Relaxed surfaces of Ag2SnTe2S (Cmc21)

Miller indices refer to the conventional cell with roughly a = 13.5 Å, b = 7.6 Å, c = 7.2 Å. A slab's termination, or an adsorbate's site, needn't be the most stable one. Unless it was free, the lattice is the bulk crystal's, which may come from another functional.

A (100) slab (8 Ag, 4 S, 4 Sn and 8 Te atoms), relaxed in RPBE:
24
Lattice="7.296 0 0 0 7.7648 0 0 0 25.8968" pbc="T T F"
Te 6.462 1.456 7.142
Te 2.814 6.308 7.142
Ag 3.863 0.986 8.032
Ag 0.215 6.778 8.032
S 2.602 2.727 9.534
Sn 7.258 2.678 9.487
S 6.25 5.038 9.534
Sn 3.61 5.087 9.487
Ag 3.609 1.348 11.577
Ag 7.257 6.417 11.577
Te 6.426 1.368 11.804
Te 2.778 6.396 11.804
Te 2.778 2.514 14.093
Te 6.426 5.251 14.093
Ag 7.257 2.535 14.32
Ag 3.609 5.23 14.32
Sn 3.61 1.205 16.41
S 6.25 1.155 16.362
S 2.602 6.61 16.362
Sn 7.258 6.56 16.41
Ag 0.215 2.896 17.865
Ag 3.863 4.869 17.865
Te 2.814 2.426 18.755
Te 6.462 5.339 18.755

A (100) slab with H added as an adsorbate (8 Ag, 1 H, 4 S, 4 Sn and 8 Te atoms, net moment 0.8 μB), relaxed in RPBE with the first 16 atoms held:
25
Lattice="7.296 0 0 0 7.7648 0 0 0 25.8968" pbc="T T F"
Te 6.462 1.456 5.892
Te 2.814 6.308 5.892
Ag 3.863 0.986 6.782
Ag 0.215 6.778 6.782
Sn 7.258 2.678 8.237
Sn 3.61 5.087 8.237
S 2.602 2.727 8.284
S 6.25 5.038 8.284
Ag 3.609 1.348 10.327
Ag 7.257 6.417 10.327
Te 6.426 1.368 10.554
Te 2.778 6.396 10.554
Te 2.778 2.514 12.843
Te 6.426 5.251 12.843
Ag 7.257 2.535 13.07
Ag 3.609 5.23 13.07
S 6.452 0.965 14.964
Sn 0.105 6.292 15.219
S 2.632 6.406 15.241
Sn 3.497 1.165 15.253
H 6.853 1.474 16.159
Ag 3.808 4.717 16.89
Ag 0.924 3.795 17.739
Te 6.338 5.698 17.714
Te 3.063 2.217 17.907

A (100) slab with H added as an adsorbate (8 Ag, 1 H, 4 S, 4 Sn and 8 Te atoms, net moment 0.5 μB), relaxed in RPBE with the first 16 atoms held:
25
Lattice="7.296 0 0 0 7.7648 0 0 0 25.8968" pbc="T T F"
Te 6.462 1.456 5.892
Te 2.814 6.308 5.892
Ag 3.863 0.986 6.782
Ag 0.215 6.778 6.782
Sn 7.258 2.678 8.237
Sn 3.61 5.087 8.237
S 2.602 2.727 8.284
S 6.25 5.038 8.284
Ag 3.609 1.348 10.327
Ag 7.257 6.417 10.327
Te 6.426 1.368 10.554
Te 2.778 6.396 10.554
Te 2.778 2.514 12.843
Te 6.426 5.251 12.843
Ag 7.257 2.535 13.07
Ag 3.609 5.23 13.07
Sn 0.081 6.602 15.089
S 2.644 6.658 15.071
S 6.518 1.223 15.224
Sn 3.813 1.272 15.189
Ag 3.078 4.674 16.428
Ag 0.465 2.82 16.792
H 5.082 5.118 17.148
Te 6.713 5.313 17.648
Te 3.048 2.341 17.733

A (100) slab with H added as an adsorbate (8 Ag, 1 H, 4 S, 4 Sn and 8 Te atoms), relaxed in RPBE with the first 16 atoms held:
25
Lattice="7.296 0 0 0 7.7648 0 0 0 25.8968" pbc="T T F"
Te 6.462 1.456 5.892
Te 2.814 6.308 5.892
Ag 3.863 0.986 6.782
Ag 0.215 6.778 6.782
Sn 7.258 2.678 8.237
Sn 3.61 5.087 8.237
S 2.602 2.727 8.284
S 6.25 5.038 8.284
Ag 3.609 1.348 10.327
Ag 7.257 6.417 10.327
Te 6.426 1.368 10.554
Te 2.778 6.396 10.554
Te 2.778 2.514 12.843
Te 6.426 5.251 12.843
Ag 7.257 2.535 13.07
Ag 3.609 5.23 13.07
Sn 0.609 5.31 15.237
S 2.865 6.557 15.189
Sn 3.494 1.287 15.266
S 6.116 1.588 15.285
H 6.412 0.288 15.552
Ag 3.963 4.841 16.858
Ag 0.2 3.003 17.082
Te 2.822 2.431 17.717
Te 6.511 5.607 17.669

A (100) slab with H added as an adsorbate (8 Ag, 1 H, 4 S, 4 Sn and 8 Te atoms, net moment 0.9 μB), relaxed in RPBE with the first 16 atoms held:
25
Lattice="7.296 0 0 0 7.7648 0 0 0 25.8968" pbc="T T F"
Te 6.462 1.456 5.892
Te 2.814 6.308 5.892
Ag 3.863 0.986 6.782
Ag 0.215 6.778 6.782
Sn 7.258 2.678 8.237
Sn 3.61 5.087 8.237
S 2.602 2.727 8.284
S 6.25 5.038 8.284
Ag 3.609 1.348 10.327
Ag 7.257 6.417 10.327
Te 6.426 1.368 10.554
Te 2.778 6.396 10.554
Te 2.778 2.514 12.843
Te 6.426 5.251 12.843
Ag 7.257 2.535 13.07
Ag 3.609 5.23 13.07
S 2.711 6.738 15.004
Sn 3.748 1.297 15.155
S 6.298 1.262 15.182
Sn 7.262 6.549 15.242
Ag 3.087 4.807 16.436
Ag 0.262 2.82 16.841
Te 2.925 2.396 17.597
Te 6.254 5.101 17.824
H 0.313 5.826 18.518

A (100) slab with H added as an adsorbate (8 Ag, 1 H, 4 S, 4 Sn and 8 Te atoms, net moment 0.5 μB), relaxed in RPBE with the first 16 atoms held:
25
Lattice="7.296 0 0 0 7.7648 0 0 0 25.8968" pbc="T T F"
Te 6.462 1.456 5.892
Te 2.814 6.308 5.892
Ag 3.863 0.986 6.782
Ag 0.215 6.778 6.782
Sn 7.258 2.678 8.237
Sn 3.61 5.087 8.237
S 2.602 2.727 8.284
S 6.25 5.038 8.284
Ag 3.609 1.348 10.327
Ag 7.257 6.417 10.327
Te 6.426 1.368 10.554
Te 2.778 6.396 10.554
Te 2.778 2.514 12.843
Te 6.426 5.251 12.843
Ag 7.257 2.535 13.07
Ag 3.609 5.23 13.07
H 1.518 2.824 14.057
S 6.469 1.068 15.17
Sn 0.041 6.442 15.217
S 2.606 6.449 15.159
Sn 3.754 1.059 15.344
Ag 3.853 4.769 16.705
Ag 0.282 2.783 16.76
Te 6.465 5.235 17.54
Te 2.852 2.359 17.68

A (100) slab (8 Ag, 4 S, 4 Sn and 8 Te atoms), relaxed in RPBE with the first 16 atoms held:
24
Lattice="7.296 0 0 0 7.7648 0 0 0 25.8968" pbc="T T F"
Te 6.462 1.456 5.892
Te 2.814 6.308 5.892
Ag 3.863 0.986 6.782
Ag 0.215 6.778 6.782
Sn 7.258 2.678 8.237
Sn 3.61 5.087 8.237
S 2.602 2.727 8.284
S 6.25 5.038 8.284
Ag 3.609 1.348 10.327
Ag 7.257 6.417 10.327
Te 6.426 1.368 10.554
Te 2.778 6.396 10.554
Te 2.778 2.514 12.843
Te 6.426 5.251 12.843
Ag 7.257 2.535 13.07
Ag 3.609 5.23 13.07
S 6.259 1.178 15.032
Sn 3.693 1.173 15.101
S 2.641 6.598 15.128
Sn 7.275 6.634 15.102
Ag 3.933 4.826 16.675
Ag 0.989 3.716 17.301
Te 3.221 2.27 17.622
Te 6.472 5.682 17.571
